Relaxed surfaces of K2CoCr4O16H4 (P-1)

Miller indices refer to the conventional cell with roughly a = 7.0 Å, b = 7.8 Å, c = 8.0 Å, alpha = 89.9°, beta = 81.7°, gamma = 63.8°. A slab's termination, or an adsorbate's site, needn't be the most stable one. Unless it was free, the lattice is the bulk crystal's, which may come from another functional.

A (011) slab with O added as an adsorbate (2 Co, 8 Cr, 8 H, 4 K and 33 O atoms, net moment 4 μB), relaxed in r2SCAN+U with the first 15 atoms held:
55
Lattice="6.7498 0 0 2.1484 10.6473 0 0 0 27.0249" pbc="T T F"
O 0.15 0.548 6.75
O 7.516 8.1 7.843
K 5.387 9.945 7.966
O 7.253 2.797 8.091
Cr 6.863 1.233 8.177
O 3.364 8.152 8.369
Cr 1.916 7.641 8.837
O 5.196 1.11 8.86
H 4.499 6.792 8.894
O 1.938 6.011 8.996
O 1.131 0.495 9.187
O 4.78 5.914 9.213
H 1.251 3.257 9.423
H 5.483 6.057 9.879
Co 3.235 4.822 9.952
O 4.692 3.439 10.333
O 1.775 3.469 10.252
Cr 4.82 1.805 10.427
O 8.307 8.338 10.444
O 5.624 8.792 10.517
H 2.11 2.619 10.593
O 3.42 1.173 10.866
Cr 6.804 8.097 11.336
O 5.997 1.42 11.439
O 6.515 6.518 11.379
O 3.234 5.568 11.768
K 3.468 10.244 11.86
K 6.643 4.068 12.691
O 6.944 8.737 12.835
O 1.998 2.326 13.032
O 3.608 7.795 13.178
Cr 3.342 6.207 13.253
O 4.568 2.486 13.63
H 5.835 0.99 13.777
O 3.245 0.209 13.981
Cr 3.154 1.857 14.029
O 6.209 0.144 14.093
O 4.522 5.532 14.091
O 1.806 5.918 14.06
H 4.695 8.183 14.468
Co 6.829 9.58 14.611
H 6.703 0.368 14.945
O 5.334 8.386 15.186
O 6.854 3.155 15.324
O 8.209 8.287 15.39
O 2.775 2.471 15.624
Cr 1.447 6.674 15.636
H 5.655 7.538 15.554
O 6.74 6.198 16.117
O 6.825 10.407 16.202
O 0.692 0.774 16.276
Cr 1.1 2.335 16.293
K 4.741 4.315 16.576
O 2.595 6.231 16.64
O 1.068 2.933 17.757

A (011) slab with O added as an adsorbate (2 Co, 8 Cr, 8 H, 4 K and 33 O atoms, net moment 4 μB), relaxed in r2SCAN+U with the first 15 atoms held:
55
Lattice="6.7498 0 0 2.1484 10.6473 0 0 0 27.0249" pbc="T T F"
O 0.15 0.548 6.75
O 7.516 8.1 7.843
K 5.387 9.945 7.966
O 7.253 2.797 8.091
Cr 6.863 1.233 8.177
O 3.364 8.152 8.369
Cr 1.916 7.641 8.837
O 5.196 1.11 8.86
H 4.499 6.792 8.894
O 1.938 6.011 8.996
O 1.131 0.495 9.187
O 4.78 5.914 9.213
H 1.251 3.257 9.423
H 5.483 6.057 9.879
Co 3.235 4.822 9.952
O 4.693 3.437 10.332
O 1.78 3.458 10.252
Cr 4.821 1.804 10.426
O 8.31 8.336 10.441
O 5.616 8.793 10.493
H 2.125 2.603 10.571
O 3.418 1.174 10.864
Cr 6.791 8.094 11.321
O 5.995 1.42 11.442
O 6.502 6.511 11.371
O 3.246 5.557 11.777
K 3.451 10.219 11.825
K 6.657 4.055 12.665
O 6.928 8.735 12.81
O 1.998 2.227 13.054
Cr 3.353 6.222 13.25
O 3.658 7.802 13.157
O 4.56 2.475 13.637
H 5.747 0.949 13.769
O 3.305 0.139 13.989
Cr 3.173 1.801 14.044
O 1.799 5.981 14.041
O 6.108 0.098 14.086
O 4.506 5.53 14.111
H 4.746 8.259 14.393
Co 6.795 9.611 14.614
H 6.609 0.323 14.936
O 5.354 8.472 15.139
O 6.868 3.172 15.305
O 8.117 8.413 15.261
H 5.678 7.623 15.507
O 2.779 2.43 15.622
Cr 1.41 6.796 15.576
O 6.727 6.275 16.071
O 0.662 0.759 16.215
O 6.738 10.404 16.176
Cr 1.088 2.311 16.267
K 4.749 4.303 16.561
O 2.572 6.441 16.59
O 1.053 2.884 17.741

A (011) slab with O added as an adsorbate (2 Co, 8 Cr, 8 H, 4 K and 33 O atoms, net moment 6 μB), relaxed in r2SCAN+U with the first 15 atoms held:
55
Lattice="6.7498 0 0 2.1484 10.6473 0 0 0 27.0249" pbc="T T F"
O 0.15 0.548 6.75
O 7.516 8.1 7.843
K 5.387 9.945 7.966
O 7.253 2.797 8.091
Cr 6.863 1.233 8.177
O 3.364 8.152 8.369
Cr 1.916 7.641 8.837
O 5.196 1.11 8.86
H 4.499 6.792 8.894
O 1.938 6.011 8.996
O 1.131 0.495 9.187
O 4.78 5.914 9.213
H 1.251 3.257 9.423
H 5.483 6.057 9.879
Co 3.235 4.822 9.952
O 4.682 3.431 10.35
O 1.778 3.462 10.253
Cr 4.82 1.797 10.434
O 8.307 8.343 10.432
O 5.596 8.74 10.433
H 2.118 2.61 10.583
O 3.424 1.159 10.879
O 6.518 6.471 11.315
Cr 6.779 8.06 11.264
O 5.998 1.416 11.446
O 3.181 5.601 11.791
K 3.477 10.264 11.873
K 6.638 4.057 12.678
O 6.892 8.701 12.75
O 1.989 2.319 13.094
O 3.549 7.83 13.225
Cr 3.284 6.241 13.278
O 4.583 2.486 13.701
H 5.788 1.092 14.033
O 3.24 0.228 14.136
Cr 3.151 1.873 14.104
O 4.46 5.558 14.117
O 1.752 5.969 14.109
O 6.141 0.222 14.312
H 4.573 8.248 14.636
Co 6.816 9.495 14.575
H 6.716 0.381 15.1
O 5.272 8.394 15.306
O 8.105 8.308 15.539
O 6.968 3.156 15.555
H 5.553 7.517 15.629
O 2.813 2.502 15.676
Cr 1.382 6.678 15.7
O 6.686 6.16 16.17
O 0.905 0.8 16.453
Cr 1.176 2.369 16.559
K 4.604 4.366 16.618
O 2.53 6.237 16.703
O 2.115 3.165 17.923
O 0.76 2.9 18.203

A (011) slab with O added as an adsorbate (2 Co, 8 Cr, 8 H, 4 K and 33 O atoms, net moment 6 μB), relaxed in r2SCAN+U with the first 15 atoms held:
55
Lattice="6.7498 0 0 2.1484 10.6473 0 0 0 27.0249" pbc="T T F"
O 0.15 0.548 6.75
O 7.516 8.1 7.843
K 5.387 9.945 7.966
O 7.253 2.797 8.091
Cr 6.863 1.233 8.177
O 3.364 8.152 8.369
Cr 1.916 7.641 8.837
O 5.196 1.11 8.86
H 4.499 6.792 8.894
O 1.938 6.011 8.996
O 1.131 0.495 9.187
O 4.78 5.914 9.213
H 1.251 3.257 9.423
H 5.483 6.057 9.879
Co 3.235 4.822 9.952
O 4.698 3.444 10.321
O 1.773 3.474 10.251
Cr 4.822 1.811 10.423
O 8.312 8.335 10.449
H 2.106 2.627 10.601
O 5.647 8.829 10.57
O 3.419 1.185 10.861
O 5.998 1.425 11.435
O 6.515 6.544 11.417
Cr 6.824 8.117 11.376
O 3.267 5.538 11.765
K 3.456 10.242 11.849
K 6.647 4.066 12.705
O 6.991 8.746 12.884
O 2.008 2.337 13.007
O 3.601 7.786 13.148
Cr 3.361 6.195 13.242
O 4.586 2.459 13.616
H 5.852 0.962 13.774
O 3.234 0.186 13.906
Cr 3.163 1.832 13.989
O 1.832 5.88 14.044
O 6.225 0.109 14.069
O 4.553 5.547 14.086
H 4.695 8.206 14.401
Co 6.83 9.596 14.669
H 6.734 0.315 14.919
O 5.33 8.355 15.136
O 6.876 3.12 15.348
H 5.661 7.482 15.427
O 8.232 8.25 15.352
O 2.8 2.41 15.599
Cr 1.459 6.644 15.615
O 6.744 6.174 16.075
O 6.764 10.315 16.081
O 0.721 0.715 16.242
Cr 1.132 2.274 16.286
K 4.738 4.3 16.55
O 2.593 6.201 16.634
O 1.132 2.84 17.763

A (011) slab with O2H added as an adsorbate (2 Co, 8 Cr, 9 H, 4 K and 34 O atoms, net moment 7 μB), relaxed in r2SCAN+U with the first 15 atoms held:
57
Lattice="6.7498 0 0 2.1484 10.6473 0 0 0 27.0249" pbc="T T F"
O 0.15 0.548 6.75
O 7.516 8.1 7.843
K 5.387 9.945 7.966
O 7.253 2.797 8.091
Cr 6.863 1.233 8.177
O 3.364 8.152 8.369
Cr 1.916 7.641 8.837
O 5.196 1.11 8.86
H 4.499 6.792 8.894
O 1.938 6.011 8.996
O 1.131 0.495 9.187
O 4.78 5.914 9.213
H 1.251 3.257 9.423
H 5.483 6.057 9.879
Co 3.235 4.822 9.952
O 4.694 3.436 10.336
O 1.782 3.457 10.251
Cr 4.822 1.803 10.431
O 8.317 8.342 10.435
O 5.616 8.786 10.481
H 2.128 2.602 10.569
O 3.418 1.181 10.879
O 6.514 6.498 11.344
Cr 6.796 8.085 11.302
O 5.994 1.424 11.452
O 3.219 5.564 11.782
K 3.473 10.238 11.848
K 6.647 4.075 12.653
O 6.932 8.715 12.789
O 1.981 2.31 13.095
O 3.553 7.809 13.19
Cr 3.334 6.216 13.259
O 4.556 2.528 13.674
H 5.909 1.029 13.808
O 3.267 0.253 14.137
Cr 3.152 1.889 14.096
O 4.553 5.577 14.075
O 1.826 5.884 14.11
O 6.254 0.191 14.165
H 4.644 8.204 14.559
Co 6.86 9.548 14.67
H 6.757 0.424 14.99
O 5.309 8.349 15.261
O 6.855 3.171 15.404
O 8.207 8.238 15.462
H 5.614 7.469 15.551
O 2.781 2.541 15.692
Cr 1.456 6.627 15.685
O 6.748 6.149 16.164
O 0.733 0.84 16.437
Cr 1.127 2.406 16.386
K 4.707 4.379 16.489
O 6.956 10.568 16.539
O 2.598 6.191 16.705
O 7.363 9.855 17.579
O 1.106 3.046 17.838
H 7.481 10.522 18.285

A (011) slab with O2H added as an adsorbate (2 Co, 8 Cr, 9 H, 4 K and 34 O atoms, net moment 3 μB), relaxed in r2SCAN+U with the first 15 atoms held:
57
Lattice="6.7498 0 0 2.1484 10.6473 0 0 0 27.0249" pbc="T T F"
O 0.15 0.548 6.75
O 7.516 8.1 7.843
K 5.387 9.945 7.966
O 7.253 2.797 8.091
Cr 6.863 1.233 8.177
O 3.364 8.152 8.369
Cr 1.916 7.641 8.837
O 5.196 1.11 8.86
H 4.499 6.792 8.894
O 1.938 6.011 8.996
O 1.131 0.495 9.187
O 4.78 5.914 9.213
H 1.251 3.257 9.423
H 5.483 6.057 9.879
Co 3.235 4.822 9.952
O 4.699 3.44 10.325
O 1.781 3.457 10.252
Cr 4.819 1.808 10.425
O 8.312 8.335 10.44
O 5.617 8.796 10.498
H 2.129 2.601 10.565
O 3.412 1.191 10.869
Cr 6.792 8.089 11.321
O 5.988 1.427 11.449
O 6.504 6.503 11.364
O 3.264 5.532 11.788
K 3.444 10.214 11.804
K 6.649 4.059 12.649
O 6.935 8.721 12.811
O 1.977 2.221 13.068
O 3.666 7.798 13.146
Cr 3.377 6.216 13.251
O 4.544 2.488 13.654
H 5.748 0.95 13.751
O 3.31 0.147 13.996
O 6.119 0.105 14.076
Cr 3.159 1.799 14.051
O 4.545 5.542 14.109
O 1.832 5.963 14.056
H 4.763 8.258 14.417
Co 6.808 9.608 14.622
H 6.616 0.342 14.917
O 8.134 8.404 15.24
O 5.373 8.461 15.162
O 6.863 3.159 15.336
H 5.7 7.606 15.511
O 2.755 2.409 15.646
Cr 1.44 6.796 15.581
O 6.762 6.27 16.086
O 6.673 10.547 16.188
O 0.617 0.752 16.289
Cr 1.083 2.309 16.301
K 4.732 4.359 16.55
O 2.611 6.46 16.596
H 8.249 10.373 17.162
O 7.357 9.977 17.258
O 1.056 2.912 17.762

A (011) slab with O2H added as an adsorbate (2 Co, 8 Cr, 9 H, 4 K and 34 O atoms, net moment 5 μB), relaxed in r2SCAN+U with the first 15 atoms held:
57
Lattice="6.7498 0 0 2.1484 10.6473 0 0 0 27.0249" pbc="T T F"
O 0.15 0.548 6.75
O 7.516 8.1 7.843
K 5.387 9.945 7.966
O 7.253 2.797 8.091
Cr 6.863 1.233 8.177
O 3.364 8.152 8.369
Cr 1.916 7.641 8.837
O 5.196 1.11 8.86
H 4.499 6.792 8.894
O 1.938 6.011 8.996
O 1.131 0.495 9.187
O 4.78 5.914 9.213
H 1.251 3.257 9.423
H 5.483 6.057 9.879
Co 3.235 4.822 9.952
O 4.684 3.434 10.345
O 1.776 3.466 10.253
Cr 4.822 1.8 10.431
O 8.313 8.337 10.439
O 5.611 8.766 10.49
H 2.111 2.616 10.591
O 3.426 1.162 10.88
O 6.519 6.472 11.321
Cr 6.794 8.059 11.3
O 6.004 1.419 11.439
O 3.218 5.618 11.775
K 3.464 10.226 11.843
K 6.631 4.061 12.662
O 6.928 8.664 12.801
O 1.98 2.325 13.046
Cr 3.311 6.223 13.276
O 3.579 7.815 13.262
O 4.564 2.496 13.622
H 5.896 1.047 13.88
Cr 3.15 1.874 14.038
O 3.238 0.233 14.068
O 4.483 5.523 14.106
O 1.772 5.922 14.081
O 6.231 0.184 14.184
H 4.578 8.225 14.626
Co 6.861 9.544 14.626
H 6.775 0.361 15.002
O 5.246 8.395 15.33
O 6.832 3.038 15.446
O 8.184 8.249 15.505
O 2.798 2.512 15.637
H 5.572 7.521 15.637
Cr 1.398 6.63 15.673
O 6.668 6.174 16.118
O 0.871 0.688 16.347
Cr 1.167 2.278 16.368
K 4.71 4.296 16.564
H 5.045 9.728 16.608
O 6.737 10.473 16.592
O 2.52 6.137 16.685
O 5.573 10.335 17.196
O 1.177 2.862 17.838

A (011) slab with O2H added as an adsorbate (2 Co, 8 Cr, 9 H, 4 K and 34 O atoms, net moment 7 μB), relaxed in r2SCAN+U with the first 15 atoms held:
57
Lattice="6.7498 0 0 2.1484 10.6473 0 0 0 27.0249" pbc="T T F"
O 0.15 0.548 6.75
O 7.516 8.1 7.843
K 5.387 9.945 7.966
O 7.253 2.797 8.091
Cr 6.863 1.233 8.177
O 3.364 8.152 8.369
Cr 1.916 7.641 8.837
O 5.196 1.11 8.86
H 4.499 6.792 8.894
O 1.938 6.011 8.996
O 1.131 0.495 9.187
O 4.78 5.914 9.213
H 1.251 3.257 9.423
H 5.483 6.057 9.879
Co 3.235 4.822 9.952
O 4.696 3.433 10.336
O 1.78 3.46 10.251
Cr 4.818 1.799 10.431
O 8.316 8.341 10.437
O 5.619 8.794 10.501
H 2.123 2.605 10.574
O 3.411 1.179 10.87
Cr 6.801 8.089 11.315
O 6.514 6.504 11.356
O 5.985 1.412 11.455
O 3.215 5.52 11.792
K 3.464 10.239 11.858
K 6.632 4.061 12.646
O 6.948 8.718 12.804
O 1.952 2.281 13.072
O 3.536 7.784 13.166
Cr 3.326 6.192 13.261
O 4.528 2.52 13.645
H 5.885 1.008 13.83
O 3.255 0.243 14.133
Cr 3.129 1.878 14.075
O 4.549 5.57 14.084
O 1.821 5.862 14.117
O 6.225 0.172 14.197
H 4.642 8.156 14.496
Co 6.841 9.537 14.697
H 6.729 0.412 15.022
O 5.302 8.29 15.206
O 6.826 3.182 15.39
H 5.612 7.408 15.487
O 8.22 8.221 15.467
O 2.759 2.548 15.662
Cr 1.455 6.611 15.692
O 6.743 6.14 16.165
O 0.712 0.856 16.43
Cr 1.108 2.418 16.366
K 4.694 4.383 16.504
O 6.859 10.183 16.65
O 2.59 6.168 16.717
O 5.639 10.561 17.05
O 1.115 3.064 17.816
H 5.714 10.618 18.021

A (011) slab with O2H added as an adsorbate (2 Co, 8 Cr, 9 H, 4 K and 34 O atoms, net moment 3 μB), relaxed in r2SCAN+U with the first 15 atoms held:
57
Lattice="6.7498 0 0 2.1484 10.6473 0 0 0 27.0249" pbc="T T F"
O 0.15 0.548 6.75
O 7.516 8.1 7.843
K 5.387 9.945 7.966
O 7.253 2.797 8.091
Cr 6.863 1.233 8.177
O 3.364 8.152 8.369
Cr 1.916 7.641 8.837
O 5.196 1.11 8.86
H 4.499 6.792 8.894
O 1.938 6.011 8.996
O 1.131 0.495 9.187
O 4.78 5.914 9.213
H 1.251 3.257 9.423
H 5.483 6.057 9.879
Co 3.235 4.822 9.952
O 4.689 3.432 10.34
O 1.779 3.46 10.253
Cr 4.819 1.797 10.428
O 8.307 8.337 10.441
O 5.612 8.792 10.497
H 2.119 2.605 10.577
O 3.417 1.16 10.857
Cr 6.79 8.103 11.332
O 5.994 1.406 11.439
O 6.504 6.518 11.393
O 3.268 5.579 11.768
K 3.438 10.204 11.821
K 6.659 4.033 12.638
O 6.92 8.756 12.816
O 1.966 2.158 13
O 3.649 7.801 13.199
Cr 3.375 6.212 13.253
O 4.539 2.465 13.566
H 5.736 0.953 13.857
Cr 3.155 1.805 14.006
O 1.829 5.924 14.045
O 3.309 0.15 14.085
O 4.543 5.521 14.096
O 6.087 0.101 14.181
H 4.712 8.251 14.45
Co 6.788 9.581 14.663
H 6.603 0.32 15.021
O 5.355 8.407 15.184
O 8.126 8.351 15.246
O 6.819 3.129 15.298
O 2.762 2.53 15.544
H 5.698 7.528 15.458
Cr 1.432 6.744 15.573
O 6.744 6.227 16.066
O 0.739 0.773 16.258
Cr 1.108 2.342 16.252
O 6.852 10.207 16.379
K 4.725 4.297 16.547
O 2.595 6.405 16.598
O 3.489 0.073 16.835
H 5.089 9.931 16.973
O 1.097 2.955 17.712

A (011) slab with O2H added as an adsorbate (2 Co, 8 Cr, 9 H, 4 K and 34 O atoms, net moment 5 μB), relaxed in r2SCAN+U with the first 15 atoms held:
57
Lattice="6.7498 0 0 2.1484 10.6473 0 0 0 27.0249" pbc="T T F"
O 0.15 0.548 6.75
O 7.516 8.1 7.843
K 5.387 9.945 7.966
O 7.253 2.797 8.091
Cr 6.863 1.233 8.177
O 3.364 8.152 8.369
Cr 1.916 7.641 8.837
O 5.196 1.11 8.86
H 4.499 6.792 8.894
O 1.938 6.011 8.996
O 1.131 0.495 9.187
O 4.78 5.914 9.213
H 1.251 3.257 9.423
H 5.483 6.057 9.879
Co 3.235 4.822 9.952
O 4.693 3.43 10.34
O 1.782 3.454 10.252
Cr 4.818 1.798 10.43
O 8.318 8.334 10.438
O 5.616 8.785 10.487
H 2.132 2.597 10.561
O 3.412 1.177 10.873
O 6.506 6.476 11.326
Cr 6.792 8.065 11.305
O 5.986 1.413 11.456
O 3.242 5.568 11.778
K 3.459 10.18 11.774
K 6.639 4.064 12.625
O 6.923 8.669 12.799
O 1.962 2.245 13.094
O 3.643 7.81 13.173
Cr 3.365 6.226 13.251
O 4.545 2.47 13.686
H 5.735 0.914 13.765
O 6.093 0.078 14.124
O 3.265 0.175 14.087
Cr 3.141 1.81 14.079
O 4.546 5.544 14.089
O 1.834 5.952 14.073
H 4.745 8.236 14.446
Co 6.807 9.553 14.68
H 6.659 0.327 14.908
O 5.372 8.394 15.189
O 6.868 3.165 15.388
O 8.179 8.329 15.403
H 5.702 7.517 15.482
Cr 1.447 6.714 15.637
O 2.753 2.425 15.698
O 6.737 6.207 16.092
O 0.619 0.734 16.297
Cr 1.093 2.311 16.334
K 4.697 4.407 16.534
O 6.521 10.284 16.626
O 2.584 6.288 16.664
H 6.162 0.134 17.046
O 7.417 10.645 17.525
O 1.051 2.882 17.803

A (011) slab with O2H added as an adsorbate (2 Co, 8 Cr, 9 H, 4 K and 34 O atoms, net moment 7 μB), relaxed in r2SCAN+U with the first 15 atoms held:
57
Lattice="6.7498 0 0 2.1484 10.6473 0 0 0 27.0249" pbc="T T F"
O 0.15 0.548 6.75
O 7.516 8.1 7.843
K 5.387 9.945 7.966
O 7.253 2.797 8.091
Cr 6.863 1.233 8.177
O 3.364 8.152 8.369
Cr 1.916 7.641 8.837
O 5.196 1.11 8.86
H 4.499 6.792 8.894
O 1.938 6.011 8.996
O 1.131 0.495 9.187
O 4.78 5.914 9.213
H 1.251 3.257 9.423
H 5.483 6.057 9.879
Co 3.235 4.822 9.952
O 4.695 3.435 10.336
O 1.782 3.458 10.251
Cr 4.823 1.803 10.43
O 8.318 8.339 10.438
O 5.621 8.789 10.492
H 2.125 2.603 10.571
O 3.419 1.181 10.878
O 6.513 6.489 11.329
Cr 6.799 8.075 11.307
O 5.997 1.422 11.45
O 3.21 5.55 11.786
K 3.482 10.207 11.824
K 6.647 4.082 12.644
O 6.933 8.683 12.802
O 1.989 2.327 13.086
O 3.574 7.789 13.185
Cr 3.326 6.201 13.265
H 5.891 0.962 13.7
O 4.571 2.512 13.663
O 6.234 0.14 14.093
O 3.265 0.238 14.067
Cr 3.164 1.87 14.065
O 4.525 5.542 14.094
O 1.808 5.905 14.106
H 4.666 8.156 14.526
Co 6.855 9.539 14.695
H 6.78 0.402 14.878
O 5.314 8.323 15.239
O 6.893 3.156 15.392
O 8.23 8.244 15.516
H 5.611 7.457 15.576
O 2.795 2.481 15.69
Cr 1.46 6.626 15.699
O 6.75 6.142 16.169
O 0.708 0.759 16.337
Cr 1.145 2.345 16.347
K 4.728 4.365 16.558
O 2.601 6.146 16.697
O 6.636 10.281 16.652
H 6.274 0.134 17.075
O 7.528 10.633 17.555
O 1.099 2.939 17.808

A (011) slab with O2H added as an adsorbate (2 Co, 8 Cr, 9 H, 4 K and 34 O atoms, net moment 5 μB), relaxed in r2SCAN+U with the first 15 atoms held:
57
Lattice="6.7498 0 0 2.1484 10.6473 0 0 0 27.0249" pbc="T T F"
O 0.15 0.548 6.75
O 7.516 8.1 7.843
K 5.387 9.945 7.966
O 7.253 2.797 8.091
Cr 6.863 1.233 8.177
O 3.364 8.152 8.369
Cr 1.916 7.641 8.837
O 5.196 1.11 8.86
H 4.499 6.792 8.894
O 1.938 6.011 8.996
O 1.131 0.495 9.187
O 4.78 5.914 9.213
H 1.251 3.257 9.423
H 5.483 6.057 9.879
Co 3.235 4.822 9.952
O 4.696 3.435 10.335
O 1.781 3.459 10.251
Cr 4.821 1.803 10.429
O 8.316 8.337 10.438
O 5.618 8.782 10.486
H 2.125 2.604 10.572
O 3.416 1.183 10.875
O 6.512 6.487 11.333
Cr 6.796 8.073 11.305
O 5.992 1.421 11.452
O 3.224 5.545 11.788
K 3.484 10.203 11.823
K 6.642 4.071 12.653
O 6.929 8.687 12.799
O 1.989 2.32 13.089
O 3.587 7.784 13.193
Cr 3.337 6.196 13.267
H 5.903 0.939 13.697
O 4.567 2.495 13.681
O 6.256 0.113 14.072
O 3.254 0.218 14.053
Cr 3.157 1.851 14.071
O 4.533 5.534 14.097
O 1.815 5.897 14.101
H 4.672 8.159 14.541
Co 6.843 9.535 14.677
H 6.759 0.369 14.884
O 5.327 8.326 15.249
O 6.879 3.122 15.399
O 8.212 8.245 15.486
H 5.627 7.461 15.584
O 2.778 2.451 15.695
Cr 1.46 6.628 15.688
O 6.756 6.134 16.162
O 0.695 0.742 16.388
Cr 1.13 2.323 16.365
K 4.719 4.342 16.541
O 6.775 10.5 16.483
O 2.608 6.17 16.688
H 8.504 10.604 17.145
O 7.614 10.209 17.461
O 1.098 2.947 17.815

A (011) slab (2 Co, 8 Cr, 8 H, 4 K and 32 O atoms, net moment 6 μB), relaxed in r2SCAN+U with the first 15 atoms held:
54
Lattice="6.7498 0 0 2.1484 10.6473 0 0 0 27.0249" pbc="T T F"
O 0.15 0.548 6.75
O 7.516 8.1 7.843
K 5.387 9.945 7.966
O 7.253 2.797 8.091
Cr 6.863 1.233 8.177
O 3.364 8.152 8.369
Cr 1.916 7.641 8.837
O 5.196 1.11 8.86
H 4.499 6.792 8.894
O 1.938 6.011 8.996
O 1.131 0.495 9.187
O 4.78 5.914 9.213
H 1.251 3.257 9.423
H 5.483 6.057 9.879
Co 3.235 4.822 9.952
O 4.686 3.428 10.349
O 1.782 3.457 10.251
Cr 4.816 1.794 10.433
O 8.311 8.343 10.434
O 5.599 8.743 10.445
H 2.127 2.601 10.568
O 3.413 1.163 10.87
O 6.522 6.461 11.297
Cr 6.782 8.051 11.265
O 5.984 1.405 11.455
O 3.208 5.593 11.791
K 3.47 10.25 11.871
K 6.634 4.049 12.674
O 6.9 8.668 12.761
O 1.962 2.242 13.097
O 3.581 7.826 13.223
Cr 3.319 6.238 13.276
O 4.532 2.503 13.672
H 5.837 1.038 13.938
Cr 3.137 1.86 14.113
O 4.502 5.56 14.109
O 1.792 5.958 14.111
O 3.277 0.225 14.189
O 6.179 0.188 14.269
Co 6.868 9.476 14.582
H 4.622 8.235 14.65
H 6.701 0.398 15.101
O 5.322 8.379 15.318
O 6.827 3.175 15.355
O 8.164 8.292 15.546
H 5.604 7.502 15.639
O 2.757 2.54 15.687
Cr 1.435 6.663 15.707
O 6.737 6.154 16.177
O 0.685 0.859 16.436
Cr 1.086 2.422 16.362
K 4.713 4.355 16.582
O 2.585 6.202 16.7
O 1.047 3.095 17.794

A (001) slab with H added as an adsorbate (1 Co, 4 Cr, 5 H, 2 K and 16 O atoms, net moment 4 μB), relaxed in r2SCAN+U with the first 7 atoms held:
28
Lattice="6.7498 0 0 3.3706 6.9286 0 0 0 22.882" pbc="T T F"
O 5.203 0.307 6.591
O 0.996 0.95 6.793
Cr 6.33 0.925 7.525
O 3.277 3.295 7.784
O 5.939 2.62 7.945
H 2.268 0.596 8.012
K 7.735 4.944 7.985
O 2.686 0.219 8.815
Cr 4.508 3.213 8.785
O 6.422 0.004 8.883
H 3.221 0.939 9.221
O 4.872 4.679 9.387
O 4.17 2.142 9.948
Co 4.591 6.541 10.181
O 8.386 3.996 10.442
O 0.941 1.454 11.002
H 2.58 5.186 11.138
O 3.128 5.903 11.542
O 6.14 6.157 11.496
Cr 8.038 2.924 11.607
K 4.844 1.171 12.343
O 6.606 3.492 12.424
H 3.528 5.531 12.352
O 2.511 2.852 12.633
Cr 6.137 5.198 12.832
O 4.781 5.138 13.671
O 7.536 5.733 13.824
H 8.117 5.015 14.103

A (001) slab with H added as an adsorbate (1 Co, 4 Cr, 5 H, 2 K and 16 O atoms, net moment 2 μB), relaxed in r2SCAN+U with the first 7 atoms held:
28
Lattice="6.7498 0 0 3.3706 6.9286 0 0 0 22.882" pbc="T T F"
O 5.203 0.307 6.591
O 0.996 0.95 6.793
Cr 6.33 0.925 7.525
O 3.277 3.295 7.784
O 5.939 2.62 7.945
H 2.268 0.596 8.012
K 7.735 4.944 7.985
O 2.689 0.226 8.816
Cr 4.509 3.215 8.783
O 6.422 0.009 8.886
H 3.215 0.954 9.22
O 4.881 4.683 9.376
O 4.167 2.159 9.958
Co 4.596 6.534 10.189
O 8.357 3.979 10.47
O 0.918 1.449 11.029
H 2.608 5.165 11.155
O 6.108 6.186 11.524
Cr 8.033 2.912 11.644
O 3.134 5.898 11.551
K 4.887 1.131 12.282
H 3.577 5.535 12.356
O 6.605 3.481 12.488
O 2.529 2.828 12.643
Cr 6.305 5.242 12.858
O 4.658 5.068 13.596
H 4.387 4.174 13.833
O 7.371 5.803 13.885

A (001) slab with H added as an adsorbate (1 Co, 4 Cr, 5 H, 2 K and 16 O atoms, net moment 4 μB), relaxed in r2SCAN+U with the first 7 atoms held:
28
Lattice="6.7498 0 0 3.3706 6.9286 0 0 0 22.882" pbc="T T F"
O 5.203 0.307 6.591
O 0.996 0.95 6.793
Cr 6.33 0.925 7.525
O 3.277 3.295 7.784
O 5.939 2.62 7.945
H 2.268 0.596 8.012
K 7.735 4.944 7.985
O 2.689 0.22 8.814
Cr 4.507 3.211 8.785
O 6.429 0.013 8.888
H 3.22 0.941 9.22
O 4.88 4.678 9.377
O 4.157 2.161 9.966
Co 4.603 6.524 10.194
O 8.421 4.038 10.384
O 0.979 1.411 11.07
H 2.591 5.219 11.169
Cr 8.05 2.943 11.51
O 6.151 6.143 11.5
O 3.145 5.927 11.57
K 4.842 1.191 12.365
O 6.621 3.544 12.419
H 3.577 5.543 12.362
O 2.58 2.966 12.77
Cr 6.252 5.212 12.855
H 2.296 3.375 13.598
O 4.841 5.199 13.609
O 7.414 5.804 13.776

A (001) slab (1 Co, 4 Cr, 4 H, 2 K and 16 O atoms, net moment 3 μB), relaxed in r2SCAN+U with the first 7 atoms held:
27
Lattice="6.7498 0 0 3.3706 6.9286 0 0 0 22.882" pbc="T T F"
O 5.203 0.307 6.591
O 0.996 0.95 6.793
Cr 6.33 0.925 7.525
O 3.277 3.295 7.784
O 5.939 2.62 7.945
H 2.268 0.596 8.012
K 7.735 4.944 7.985
O 2.687 0.218 8.814
Cr 4.507 3.211 8.786
O 6.423 0.004 8.883
H 3.222 0.938 9.22
O 4.873 4.676 9.391
O 4.171 2.146 9.955
Co 4.589 6.539 10.188
O 8.388 3.999 10.416
O 0.923 1.473 10.981
H 2.589 5.205 11.15
O 6.135 6.15 11.495
Cr 8.048 2.936 11.586
O 3.123 5.924 11.559
K 4.832 1.2 12.385
O 6.624 3.536 12.433
H 3.542 5.544 12.36
O 2.53 2.842 12.585
Cr 6.229 5.229 12.854
O 4.812 5.2 13.584
O 7.353 5.847 13.789
